Relaxed structures: R-3m CdCl2(0001) on Cmcm InPO4(010)

8 cells of CdCl2(0001) on 3 of InPO4(010), with [10-10] along [001]; the film is strained by +4.1% and +2.0% in the plane and −2.8% along its normal. The learned potential PET-MAD placed the film on the substrate, for up to three pairs of terminations. DFT then relaxed up to 6 Å on each side of the interface, with the rest of the substrate held and the rest of the film rigid, and the same atoms of each slab alone.

The interface (32 Cd, 64 Cl, 30 In, 120 O and 30 P atoms), relaxed in r2SCAN+rVV10:
276
Lattice="0 6.7833 0 -15.9877 0 0 0 0 56" pbc="T T F"
O -12.587 3.789 7.473
O -7.258 3.789 7.473
O -1.929 3.789 7.473
O -12.594 6.385 7.469
O -7.265 6.385 7.469
O -1.935 6.385 7.469
P -13.099 5.087 8.103
P -7.77 5.087 8.103
P -2.44 5.087 8.103
O -14.682 5.084 8.357
O -9.353 5.084 8.357
O -4.024 5.084 8.357
In -10.933 3.429 9.01
In -5.603 3.429 9.01
In -0.274 3.429 9.01
In -10.934 6.747 9.01
In -5.604 6.747 9.01
In -0.275 6.747 9.01
O -14.786 1.693 9.164
O -12.174 1.696 9.216
O -9.457 1.693 9.164
O -6.845 1.696 9.216
O -4.128 1.693 9.164
O -1.515 1.696 9.216
O -12.29 5.09 9.473
O -6.961 5.09 9.473
O -1.632 5.09 9.473
P -13.487 1.695 10.095
P -8.157 1.695 10.095
P -2.828 1.695 10.095
O -13.44 0.417 10.896
O -8.111 0.417 10.896
O -2.782 0.417 10.896
O -13.441 2.973 10.895
O -8.111 2.973 10.895
O -2.782 2.973 10.895
O -15.951 3.777 11.051
O -10.622 3.777 11.051
O -5.292 3.777 11.051
O -15.952 6.397 11.051
O -10.623 6.397 11.051
O -5.294 6.397 11.051
P -15.981 5.087 11.813
P -10.652 5.087 11.813
P -5.323 5.087 11.813
O -14.715 5.088 12.718
O -11.931 5.088 12.718
O -9.386 5.088 12.718
O -6.602 5.088 12.718
O -4.056 5.088 12.718
O -1.273 5.088 12.718
In -13.323 0 12.953
In -7.994 0 12.953
In -2.665 0 12.953
In -13.323 3.392 12.953
In -7.994 3.392 12.953
In -2.665 3.392 12.953
O -14.715 1.696 13.188
O -11.931 1.696 13.188
O -9.386 1.696 13.188
O -6.602 1.696 13.188
O -4.056 1.696 13.188
O -1.273 1.696 13.188
P -10.658 1.696 14.096
P -5.329 1.696 14.096
P 0 1.696 14.096
O -10.658 0.405 14.883
O -5.329 0.405 14.883
O 0 0.405 14.883
O -10.658 2.986 14.883
O -5.329 2.986 14.883
O 0 2.986 14.883
O -13.323 3.797 14.994
O -7.994 3.797 14.994
O -2.665 3.797 14.994
O -13.323 6.378 14.994
O -7.994 6.378 14.994
O -2.665 6.378 14.994
P -13.323 5.088 15.781
P -7.994 5.088 15.781
P -2.665 5.088 15.781
O -14.596 5.088 16.69
O -12.05 5.088 16.69
O -9.267 5.088 16.69
O -6.721 5.088 16.69
O -3.937 5.088 16.69
O -1.392 5.088 16.69
In -10.658 0 16.925
In -5.329 0 16.925
In 0 0 16.925
In -10.658 3.392 16.925
In -5.329 3.392 16.925
In 0 3.392 16.925
O -14.596 1.696 17.16
O -12.05 1.696 17.16
O -9.267 1.696 17.16
O -6.721 1.696 17.16
O -3.937 1.696 17.16
O -1.392 1.696 17.16
P -13.323 1.696 18.069
P -7.994 1.696 18.069
P -2.665 1.696 18.069
O -13.323 0.405 18.856
O -7.994 0.405 18.856
O -2.665 0.405 18.856
O -13.323 2.986 18.856
O -7.994 2.986 18.856
O -2.665 2.986 18.856
O -10.658 3.797 18.966
O -5.329 3.797 18.966
O 0 3.797 18.966
O -10.658 6.378 18.966
O -5.329 6.378 18.966
O 0 6.378 18.966
P -10.658 5.088 19.753
P -5.329 5.088 19.753
P 0 5.088 19.753
O -14.715 5.088 20.662
O -11.931 5.088 20.662
O -9.386 5.088 20.662
O -6.602 5.088 20.662
O -4.056 5.088 20.662
O -1.273 5.088 20.662
In -13.323 0 20.897
In -7.994 0 20.897
In -2.665 0 20.897
In -13.323 3.392 20.897
In -7.994 3.392 20.897
In -2.665 3.392 20.897
O -14.715 1.696 21.132
O -11.931 1.696 21.132
O -9.386 1.696 21.132
O -6.602 1.696 21.132
O -4.056 1.696 21.132
O -1.273 1.696 21.132
P -5.328 1.643 22.023
P -0.001 1.701 22.034
P -10.658 1.742 22.056
O -5.304 0.262 22.645
O -10.669 3.098 22.743
O -0.059 0.388 22.785
O -15.954 3.021 22.766
O -5.322 2.862 22.916
O -2.719 3.708 22.936
O -8.028 6.352 22.919
O -13.228 6.461 22.92
O -10.632 0.55 22.99
O -7.99 3.78 22.97
O -13.349 3.888 22.985
O -2.721 6.271 23.041
P -7.963 5.089 23.742
P -2.642 4.941 23.793
P -13.324 5.207 23.752
O -1.319 4.936 24.625
O -6.625 5.101 24.575
O -14.635 5.287 24.607
In -5.131 6.663 24.646
O -9.226 5.114 24.699
O -12.034 5.179 24.678
In -0.3 0.055 24.83
O -14.591 1.349 24.824
O -6.726 1.251 24.791
In -15.658 3.404 24.796
In -10.66 3.489 24.77
O -3.915 4.901 24.775
O -1.374 2.131 24.879
In -5.471 3.225 24.956
In -10.633 0.137 25.061
O -3.934 1.588 25.232
O -12.047 1.886 25.257
O -9.219 1.889 25.275
P -7.747 1.699 25.91
P -2.464 1.701 25.932
P -13.529 1.782 25.911
O -1.986 0.265 26.206
O -14.023 3.202 26.208
O -7.15 3.075 26.263
O -7.848 0.62 26.932
O -13.459 0.721 26.953
O -2.614 2.723 27.001
Cl -10.652 6.016 27.339
Cl -14.743 5.39 28.624
Cl -6.479 5.386 28.648
Cl -5.005 1.999 28.714
Cl -0.212 2.017 28.692
Cl -12.303 2.889 28.747
Cl -8.878 2.855 28.761
Cl -2.675 5.507 28.752
Cd -12.814 0.33 29.052
Cd -8.413 0.301 29.077
Cd -2.607 3.033 29.279
Cd -4.686 6.607 30.234
Cd -0.56 6.609 30.159
Cd -14.503 3.383 30.353
Cd -6.716 3.371 30.374
Cl -10.612 0.417 30.585
Cd -10.611 3.114 30.739
Cl -14.275 0.91 31.227
Cl -2.602 1.195 31.188
Cl -6.942 0.904 31.261
Cl -0.637 4.384 31.424
Cl -4.63 4.377 31.483
Cl -12.578 4.356 31.716
Cl -8.657 4.368 31.71
Cl -14.617 3.244 34.34
Cl -10.62 3.244 34.34
Cl -6.623 3.244 34.34
Cl -2.626 3.244 34.34
Cl -12.618 6.636 34.34
Cl -8.622 6.636 34.34
Cl -4.625 6.636 34.34
Cl -0.628 6.636 34.34
Cd -14.617 0.983 35.721
Cd -10.62 0.983 35.721
Cd -6.623 0.983 35.721
Cd -2.626 0.983 35.721
Cd -12.618 4.375 35.721
Cd -8.621 4.375 35.721
Cd -4.625 4.375 35.721
Cd -0.628 4.375 35.721
Cl -12.619 2.114 37.102
Cl -8.622 2.114 37.102
Cl -4.625 2.114 37.102
Cl -0.628 2.114 37.102
Cl -14.617 5.505 37.102
Cl -10.62 5.505 37.102
Cl -6.623 5.505 37.102
Cl -2.627 5.505 37.102
Cl -14.617 0.983 39.97
Cl -10.62 0.983 39.97
Cl -6.623 0.983 39.97
Cl -2.626 0.983 39.97
Cl -12.618 4.375 39.97
Cl -8.622 4.375 39.97
Cl -4.625 4.375 39.97
Cl -0.628 4.375 39.97
Cd -12.618 2.114 41.351
Cd -8.621 2.114 41.351
Cd -4.625 2.114 41.351
Cd -0.628 2.114 41.351
Cd -14.617 5.505 41.351
Cd -10.62 5.505 41.351
Cd -6.623 5.505 41.351
Cd -2.626 5.505 41.351
Cl -14.617 3.244 42.732
Cl -10.62 3.244 42.732
Cl -6.623 3.244 42.732
Cl -2.627 3.244 42.732
Cl -12.619 6.636 42.732
Cl -8.622 6.636 42.732
Cl -4.625 6.636 42.732
Cl -0.628 6.636 42.732
Cl -12.621 2.153 45.66
Cl -8.624 2.153 45.66
Cl -4.627 2.153 45.66
Cl -0.63 2.153 45.66
Cl -14.619 5.545 45.66
Cl -10.622 5.545 45.66
Cl -6.625 5.545 45.66
Cl -2.628 5.545 45.66
Cd -14.618 3.285 47.036
Cd -10.622 3.285 47.036
Cd -6.625 3.285 47.036
Cd -2.628 3.285 47.036
Cd -12.62 6.677 47.036
Cd -8.623 6.677 47.036
Cd -4.626 6.677 47.036
Cd -0.629 6.677 47.036
Cl -14.62 1.026 48.42
Cl -10.623 1.026 48.42
Cl -6.626 1.026 48.42
Cl -2.63 1.026 48.42
Cl -12.622 4.417 48.42
Cl -8.625 4.417 48.42
Cl -4.628 4.417 48.42
Cl -0.631 4.417 48.42

The strained slab of R-3m CdCl2(0001) alone (32 Cd and 64 Cl atoms), relaxed in r2SCAN+rVV10:
96
Lattice="0 6.7833 0 -15.9877 0 0 0 0 33.6" pbc="T T F"
Cl -12.619 2.096 6.918
Cl -8.622 2.096 6.918
Cl -4.625 2.096 6.918
Cl -0.628 2.096 6.918
Cl -14.617 5.487 6.918
Cl -10.62 5.487 6.918
Cl -6.623 5.487 6.918
Cl -2.626 5.487 6.918
Cd -14.616 3.23 8.301
Cd -10.619 3.23 8.301
Cd -6.622 3.23 8.301
Cd -2.625 3.23 8.301
Cd -12.617 6.621 8.301
Cd -8.621 6.621 8.301
Cd -4.624 6.621 8.301
Cd -0.627 6.621 8.301
Cl -14.616 0.969 9.677
Cl -10.619 0.969 9.677
Cl -6.622 0.969 9.677
Cl -2.625 0.969 9.677
Cl -12.617 4.36 9.677
Cl -8.62 4.36 9.677
Cl -4.623 4.36 9.677
Cl -0.626 4.36 9.677
Cl -14.612 3.269 12.603
Cl -10.615 3.269 12.603
Cl -6.618 3.269 12.603
Cl -2.621 3.269 12.603
Cl -12.614 6.661 12.603
Cl -8.617 6.661 12.603
Cl -4.62 6.661 12.603
Cl -0.623 6.661 12.603
Cd -14.612 1.008 13.983
Cd -10.615 1.008 13.983
Cd -6.618 1.008 13.983
Cd -2.621 1.008 13.983
Cd -12.614 4.4 13.983
Cd -8.617 4.4 13.983
Cd -4.62 4.4 13.983
Cd -0.623 4.4 13.983
Cl -12.614 2.138 15.364
Cl -8.617 2.138 15.364
Cl -4.62 2.138 15.364
Cl -0.623 2.138 15.364
Cl -14.612 5.53 15.364
Cl -10.616 5.53 15.364
Cl -6.619 5.53 15.364
Cl -2.622 5.53 15.364
Cl -14.612 1.008 18.233
Cl -10.615 1.008 18.233
Cl -6.618 1.008 18.233
Cl -2.621 1.008 18.233
Cl -12.614 4.4 18.233
Cl -8.617 4.4 18.233
Cl -4.62 4.4 18.233
Cl -0.623 4.4 18.233
Cd -12.614 2.139 19.614
Cd -8.617 2.139 19.614
Cd -4.62 2.139 19.614
Cd -0.623 2.139 19.614
Cd -14.612 5.53 19.614
Cd -10.615 5.53 19.614
Cd -6.618 5.53 19.614
Cd -2.621 5.53 19.614
Cl -14.612 3.269 20.994
Cl -10.616 3.269 20.994
Cl -6.619 3.269 20.994
Cl -2.622 3.269 20.994
Cl -12.614 6.66 20.994
Cl -8.617 6.66 20.994
Cl -4.62 6.66 20.994
Cl -0.623 6.66 20.994
Cl -12.616 2.178 23.922
Cl -8.619 2.178 23.922
Cl -4.622 2.178 23.922
Cl -0.625 2.178 23.922
Cl -14.614 5.57 23.922
Cl -10.618 5.57 23.922
Cl -6.621 5.57 23.922
Cl -2.624 5.57 23.922
Cd -14.614 3.31 25.298
Cd -10.617 3.31 25.298
Cd -6.62 3.31 25.298
Cd -2.623 3.31 25.298
Cd -12.615 6.702 25.298
Cd -8.618 6.702 25.298
Cd -4.622 6.702 25.298
Cd -0.624 6.702 25.298
Cl -14.615 1.05 26.682
Cl -10.619 1.05 26.682
Cl -6.622 1.05 26.682
Cl -2.625 1.05 26.682
Cl -12.617 4.442 26.682
Cl -8.62 4.442 26.682
Cl -4.623 4.442 26.682
Cl -0.626 4.442 26.682
